Relaxed point defects in BiNbK2O6 (R3)

Each is one defect in a periodic cell, named by the atoms that it adds and removes. Nearby atoms may have rearranged, and its site needn't be the most stable one. Unless it was free, the lattice is the bulk crystal's, which may come from another functional.

Bi in place of one O atom (Bi7K12Nb6O35, charge +4, atomic moments summing to 0.8 μB), loosely relaxed in r2SCAN:
60
Lattice="-2.8054 -8.0984 5.9503 -8.4161 1.6197 5.9503 -8.4161 -1.6197 -5.9503" pbc="T T T"
Bi -8.34 -1.705 -2.955
O -9.564 -6.187 -1.87
O -8.65 -3.375 -1.758
O -12.354 -1.243 -1.8
O -6.675 -0.976 -1.755
O -9.694 -0.642 -1.726
K -5.748 -3.374 -0.486
K -11.034 -3.133 -0.453
K -11.186 -6.255 0.497
K -13.801 -1.751 0.532
K -8.325 -1.627 0.622
K -3.055 -1.621 0.634
O -12.734 -9.141 1.569
O -16.393 -1.745 1.582
O -15.744 -4.421 1.734
O -13.41 -6.588 1.828
O -7.161 -3.671 1.817
O -5.335 -1.721 1.801
O -8.196 -6.718 1.905
O -10.201 -4.394 1.893
O -4.677 -4.423 1.94
O -12.705 -3.627 1.857
O -10.634 -1.777 1.942
O -13.034 0.431 2.005
Bi -14.02 -4.893 2.872
Bi -8.465 -4.836 2.923
Bi -2.901 -4.737 2.925
Bi -11.198 -0.083 2.937
Bi -5.582 0.043 2.883
Nb -16.828 -3.328 3.003
Nb -13.974 -8.134 3.07
Nb -5.705 -3.149 3.246
Nb -11.279 -3.284 3.3
Nb -8.092 -8.005 3.444
O -14.423 -6.599 4.133
O -3.307 -6.585 4.149
O -15.294 -3.825 4.183
O -6.201 -1.485 4.206
O -9.366 0.441 4.174
O -6.421 -8.339 4.297
O -12.494 -4.412 4.305
O -6.938 -4.173 4.31
O -9.75 -3.833 4.327
O -4.041 -3.521 4.265
O -11.732 -1.596 4.292
O -8.579 -6.409 4.398
K -11.2 -6.535 5.141
K -16.581 -6.369 5.439
K -8.487 -1.909 5.423
K -5.706 -6.097 5.478
K -14.072 -4.812 6.527
K -8.481 -4.907 6.596
O -10.039 -7.492 7.565
O -10.932 -4.799 7.592
O -12.845 -6.903 7.681
O -7.071 -6.882 7.702
O -10.054 -1.858 7.779
Nb -11.216 -6.385 8.569
O -9.64 -6.683 9.988
Bi -11.205 -6.511 11.633

Bi in place of one O atom (Bi7K12Nb6O35, charge +6, atomic moments summing to 0.9 μB), loosely relaxed in r2SCAN:
60
Lattice="-2.8054 -8.0984 5.9503 -8.4161 1.6197 5.9503 -8.4161 -1.6197 -5.9503" pbc="T T T"
Bi -8.26 -1.67 -2.884
O -9.531 -6.076 -1.743
O -8.694 -3.305 -1.727
O -12.242 -1.124 -1.704
O -6.627 -1.128 -1.744
K -11.073 -3.216 -0.472
K -5.66 -3.316 -0.398
K -11.146 -6.3 0.598
K -13.664 -1.628 0.611
K -8.349 -1.543 0.612
K -2.971 -1.635 0.664
O -12.578 -9.251 1.572
O -16.283 -1.606 1.646
O -9.777 -8.633 1.683
O -13.502 -6.609 1.721
O -8.066 -6.55 1.728
O -15.803 -4.454 1.797
O -12.689 -3.624 1.825
O -10.819 -1.727 1.845
O -10.18 -4.325 1.857
O -7.098 -3.472 1.878
O -4.61 -4.451 1.998
O -5.145 -1.778 1.952
Bi -14.014 -4.87 2.798
Bi -8.413 -4.726 2.83
Nb -13.928 -8.056 3.038
Bi -2.823 -4.729 2.972
Bi -5.433 -0.039 3.013
Nb -8.453 -7.874 3.141
Nb -16.803 -3.317 3.136
Bi -10.902 -0.142 3.097
Nb -11.261 -3.307 3.304
Nb -5.622 -3.21 3.354
O -6.685 -8.439 3.592
O -12.329 -8.531 4.115
O -14.41 -6.534 4.093
O -8.861 -6.445 4.231
O -12.441 -4.457 4.245
O -15.193 -3.719 4.164
O -3.099 -6.589 4.311
O -6.871 -4.389 4.265
O -9.651 -3.728 4.262
O -9.338 0.489 4.344
O -3.983 -3.642 4.362
O -11.613 -1.617 4.367
O -6.012 -1.565 4.372
K -5.697 -6.409 5.349
K -11.24 -6.455 5.353
K -16.586 -6.293 5.352
K -8.391 -1.892 5.524
Bi -19.454 -8.097 5.932
K -8.363 -4.997 6.54
K -13.967 -4.811 6.526
O -6.963 -7.006 7.718
O -9.907 -7.539 7.779
O -12.671 -6.921 7.789
O -10.751 -4.829 7.751
O -9.983 -1.857 7.828
Nb -11.068 -6.391 8.758
O -9.56 -6.806 10.206

Bi in place of one K atom (Bi7K11Nb6O36, charge +4), loosely relaxed in r2SCAN:
60
Lattice="-2.8054 -8.0984 5.9503 -8.4161 1.6197 5.9503 -8.4161 -1.6197 -5.9503" pbc="T T T"
Bi -8.474 -1.506 -3.283
O -9.541 -6.068 -2.183
O -8.908 -3.268 -2.205
O -6.874 -1.253 -1.85
O -12.451 -1.218 -1.687
O -4.029 -0.496 -1.611
K -5.743 -3.342 -0.544
K -11.041 -3.143 -0.522
K -11.189 -6.352 0.427
K -13.935 -1.558 0.589
K -8.356 -1.593 0.629
K -3.037 -1.582 0.669
O -15.701 -4.202 1.255
O -16.597 -1.752 1.268
O -13.079 -9.23 1.735
O -13.506 -6.658 1.714
O -12.65 -3.537 1.749
O -9.94 -8.318 1.765
O -4.698 -4.469 1.795
O -7.098 -3.661 1.83
O -7.859 -6.639 1.915
O -10.785 -1.761 1.874
O -12.99 0.424 1.923
O -10.105 -4.494 2.12
O -5.265 -1.679 2.052
Bi -13.952 -4.885 2.643
Bi -2.863 -4.882 2.667
Nb -16.836 -3.227 2.764
Bi -8.29 -4.916 2.985
Bi -11.309 -0.107 3.025
Bi -5.711 0.101 2.992
Nb -14.095 -8.103 3.184
Nb -11.222 -3.248 3.217
Nb -5.63 -3.246 3.212
Nb -8.42 -8.126 3.253
O -15.193 -3.577 3.719
O -14.596 -6.412 4.024
O -3.899 -3.499 4.02
O -12.469 -8.55 4.138
O -12.389 -4.481 4.118
O -3.278 -6.417 4.152
O -8.864 -6.485 4.297
O -6.72 -4.405 4.337
O -9.327 -3.243 4.272
O -6.588 -1.596 4.271
O -9.388 -0.009 4.298
O -11.713 -1.712 4.351
K -11.267 -6.566 5.458
K -5.639 -6.51 5.463
K -16.857 -6.373 5.474
Bi -8.439 -1.61 5.455
K -14.035 -5.016 6.446
K -8.43 -4.983 6.546
O -9.868 -2.124 7.236
O -10.766 -5.065 7.738
O -10.21 -7.545 7.824
O -7.199 -6.867 7.801
O -12.89 -6.775 8.142
Nb -11.24 -6.439 9.206
O -9.658 -6.829 10.301

Bi in place of one K atom (Bi7K11Nb6O36, charge +2), loosely relaxed in r2SCAN:
60
Lattice="-2.8054 -8.0984 5.9503 -8.4161 1.6197 5.9503 -8.4161 -1.6197 -5.9503" pbc="T T T"
O -10.183 -1.158 -4.026
Bi -8.449 -1.636 -2.964
O -9.576 -6.148 -1.784
O -12.455 -1.228 -1.735
O -8.827 -3.282 -1.59
O -6.832 -1.165 -1.579
O -9.66 -0.497 -1.571
K -11.295 -3.266 -0.506
K -5.501 -3.261 -0.537
K -11.224 -6.583 0.51
K -14.165 -1.672 0.53
K -2.742 -1.575 0.532
Bi -8.412 -1.657 0.727
O -10.185 -4.467 1.748
O -7.884 -6.656 1.829
O -15.792 -4.399 1.819
O -4.577 -4.405 1.767
O -12.731 -3.549 1.786
O -7.365 -3.317 1.779
O -5.088 -1.763 1.774
O -10.361 -1.709 1.789
O -7.522 0.074 1.791
O -13.031 0.343 1.842
O -9.962 -8.491 1.912
O -13.517 -6.634 1.852
O -16.436 -1.74 1.899
Bi -14.026 -4.872 2.824
Bi -8.441 -4.904 2.799
Bi -2.803 -4.875 2.799
Bi -11.228 0.007 2.807
Bi -5.617 -0.039 2.817
Nb -11.21 -3.316 3.143
Nb -8.434 -8.126 3.248
Nb -16.827 -3.265 3.239
Nb -5.561 -3.237 3.161
Nb -14.063 -8.114 3.265
O -6.746 -4.523 4.011
O -11.679 -1.651 4.033
O -3.369 -6.484 4.136
O -9.581 -3.686 4.15
O -6.791 -8.539 4.2
O -14.501 -6.482 4.213
O -8.889 -6.486 4.19
O -12.356 -4.484 4.161
O -15.153 -3.64 4.18
O -3.971 -3.64 4.162
O -6.092 -1.652 4.163
O -9.612 0.424 4.169
K -11.215 -6.46 5.435
K -16.836 -6.557 5.504
K -5.664 -6.484 5.511
K -8.463 -1.63 5.464
K -14.02 -4.866 6.428
K -8.411 -4.821 6.448
O -12.784 -6.804 7.705
O -10.752 -5.038 7.718
O -7.201 -6.768 7.796
O -9.962 -1.932 7.773
Nb -11.294 -6.457 9.107
O -9.611 -6.859 9.974

Bi in place of one K atom (Bi7K11Nb6O36, charge +3, atomic moments summing to 0.9 μB), loosely relaxed in r2SCAN:
60
Lattice="-2.8054 -8.0984 5.9503 -8.4161 1.6197 5.9503 -8.4161 -1.6197 -5.9503" pbc="T T T"
Bi -8.463 -1.548 -3.259
O -9.546 -6.077 -2.083
O -8.906 -3.27 -2.089
O -6.853 -1.253 -1.838
O -12.442 -1.233 -1.709
O -4.016 -0.468 -1.646
K -5.699 -3.307 -0.527
K -11.077 -3.169 -0.508
K -11.203 -6.384 0.435
K -13.94 -1.565 0.57
K -8.371 -1.608 0.586
K -2.999 -1.571 0.631
O -15.703 -4.252 1.388
O -16.54 -1.726 1.406
O -13.058 -9.236 1.741
O -13.512 -6.649 1.733
O -12.681 -3.546 1.745
O -9.952 -8.333 1.776
O -4.67 -4.471 1.79
O -7.113 -3.65 1.813
O -10.78 -1.751 1.848
O -7.872 -6.626 1.898
O -12.992 0.427 1.902
O -10.13 -4.484 2.028
O -5.237 -1.697 1.987
Bi -13.987 -4.876 2.668
Bi -2.844 -4.868 2.692
Nb -16.834 -3.229 2.871
Bi -8.33 -4.896 2.956
Bi -11.286 -0.079 2.985
Bi -5.701 0.071 2.964
Nb -14.083 -8.108 3.178
Nb -8.426 -8.118 3.235
Nb -11.228 -3.25 3.189
Nb -5.63 -3.248 3.185
O -15.193 -3.585 3.836
O -14.588 -6.43 4.047
O -3.914 -3.513 4.039
O -12.462 -8.554 4.145
O -3.288 -6.432 4.147
O -12.386 -4.476 4.116
O -9.383 -3.327 4.228
O -6.499 -1.604 4.24
O -8.886 -6.48 4.271
O -6.736 -4.405 4.302
O -11.701 -1.695 4.31
O -9.427 0.081 4.263
Bi -8.44 -1.611 5.443
K -11.284 -6.554 5.461
K -5.639 -6.492 5.466
K -16.857 -6.403 5.483
K -14.051 -4.967 6.424
K -8.437 -4.975 6.528
O -9.897 -2.085 7.36
O -10.761 -5.043 7.731
O -10.205 -7.571 7.803
O -7.199 -6.858 7.793
O -12.872 -6.767 8.04
Nb -11.243 -6.444 9.173
O -9.654 -6.838 10.262

One interstitial K atom (Bi13K27Nb13O78, charge +1), relaxed in r2SCAN:
131
Lattice="-11.2214 -3.2393 5.9503 -2.8054 -11.3377 -5.9503 8.4161 -8.0984 5.9503" pbc="T T T"
O -2.298 -13.103 -4.147
O -4.543 -10.893 -4.145
O -1.515 -10.037 -4.13
Bi -2.781 -11.349 -3.115
O 1.645 -15.828 -1.78
O -1.165 -15.001 -1.774
O -3.246 -12.975 -1.775
O -8.891 -12.936 -1.777
O -1.133 -10.952 -1.76
O -6.776 -10.899 -1.779
O -3.955 -10.123 -1.776
O -1.153 -5.285 -1.751
O -0.451 -8.12 -1.743
K -5.615 -12.954 -0.689
K 2.824 -17.813 -0.462
K -11.199 -12.95 -0.46
K -0.014 -12.996 -0.486
K -2.807 -8.12 -0.464
K -0.002 -3.271 -0.453
K -5.634 -16.218 0.492
K 0.005 -16.203 0.504
K -2.773 -11.358 0.483
K 2.697 -11.38 0.526
K -8.411 -11.278 0.483
K -5.616 -6.463 0.503
K -0.038 -6.492 0.531
O -4.469 -14.106 1.587
O -7.203 -13.35 1.594
O -5.183 -11.368 1.585
O -1.767 -18.963 1.815
O -4.338 -18.117 1.818
O 1.279 -18.12 1.795
O -7.936 -16.34 1.797
O -2.296 -16.298 1.818
O 3.336 -16.309 1.797
O -10.178 -14.171 1.827
O 1.064 -14.13 1.799
O -1.511 -13.279 1.796
O 4.085 -13.226 1.823
O -10.701 -11.479 1.821
O 0.47 -11.457 1.808
O -1.778 -9.281 1.819
O -7.375 -9.231 1.798
O -9.947 -8.448 1.807
O -4.372 -8.395 1.824
O 1.266 -8.425 1.817
O -7.942 -6.585 1.795
O -2.322 -6.623 1.821
O 3.343 -6.647 1.828
O 1.044 -4.458 1.805
O -4.577 -4.41 1.799
O -1.542 -3.578 1.808
O 3.883 -9.35 1.914
Nb -5.615 -12.943 2.69
Bi -5.596 -19.42 2.85
Bi 0 -19.407 2.83
Bi -8.41 -14.606 2.834
Bi 2.826 -14.567 2.828
Bi -2.785 -14.548 2.834
Bi -5.638 -9.696 2.838
Bi -2.824 -4.87 2.836
Bi 2.807 -4.885 2.834
Bi -8.433 -4.839 2.827
Bi -11.21 -9.739 2.854
Bi -0.018 -9.716 2.851
Bi 5.616 -9.725 3.086
Nb -8.422 -17.829 3.179
Nb -2.803 -17.784 3.194
Nb 2.826 -17.802 3.168
Nb -11.198 -12.972 3.197
Nb 0.018 -12.957 3.18
Nb 5.636 -12.971 3.197
Nb -8.426 -8.079 3.181
Nb -2.824 -8.106 3.196
Nb 2.792 -8.119 3.201
Nb 0.005 -3.263 3.175
Nb -5.629 -3.226 3.17
O -6.666 -14.206 3.964
O -3.997 -13.235 3.965
O -6.164 -11.405 3.972
O -3.96 -19.006 4.203
O -6.791 -18.233 4.192
O -1.163 -18.164 4.179
O -8.877 -16.217 4.198
O 2.351 -16.186 4.17
O -3.328 -16.149 4.171
O -1.154 -14.155 4.199
O 4.479 -14.203 4.172
O -9.522 -13.339 4.178
O 1.668 -13.34 4.169
O -0.449 -11.342 4.193
O -3.982 -9.369 4.178
O -9.587 -9.29 4.198
O 1.617 -9.32 4.198
O -6.8 -8.485 4.202
O -1.189 -8.501 4.203
O -8.922 -6.458 4.166
O -3.304 -6.494 4.192
O 2.305 -6.499 4.179
O -1.179 -4.465 4.181
O -6.792 -4.447 4.17
O -4.003 -3.657 4.179
O 5.175 -11.396 4.313
O 4.389 -8.51 4.314
K -5.639 -16.294 5.472
K 0.048 -16.178 5.465
K -8.485 -11.26 5.471
K -2.705 -11.309 5.467
K 2.796 -11.32 5.49
K -0.013 -6.464 5.485
K -5.631 -6.438 5.469
K -5.611 -12.957 5.928
K -8.422 -4.872 6.449
K -5.585 -19.468 6.467
K -2.711 -14.651 6.484
K 0.011 -9.679 6.475
K -5.593 -9.595 6.482
K 5.617 -9.721 6.554
O 1.241 -11.632 7.746
O -7.153 -6.823 7.748
O -4.555 -17.375 7.767
O -1.808 -12.518 7.768
O -2.316 -9.837 7.763
O 3.292 -9.828 7.757
O -4.54 -7.629 7.756
O -5.065 -14.646 7.858
O -4.423 -11.646 7.86
Nb -2.806 -11.313 9.146
O -1.159 -11.694 10.122
O -3.267 -9.699 10.144
O -3.933 -12.514 10.258
